Relaxed crystal structures

La8Ge5Bi (I-4), relaxed in r2SCAN:
{"group": "I-4", "cell": {"a": 9.5, "c": 9.442}, "sites": [["La", "8g", 0.0647, 0.3118, 0.9359], ["La", "8g", 0.0687, 0.1703, 0.3131], ["Ge", "2a", 0, 0, 0], ["Ge", "8g", 0.1268, 0.2497, 0.624], ["Bi", "2c", 0, 0.5, 0.25]]}

La8Ge5Bi (I-4), relaxed in PBEsol:
{"group": "I-4", "cell": {"a": 9.321, "c": 9.294}, "sites": [["La", "8g", 0.0695, 0.3148, 0.938], ["La", "8g", 0.0711, 0.1678, 0.3098], ["Ge", "2a", 0, 0, 0], ["Ge", "8g", 0.1277, 0.2504, 0.6228], ["Bi", "2c", 0, 0.5, 0.25]]}
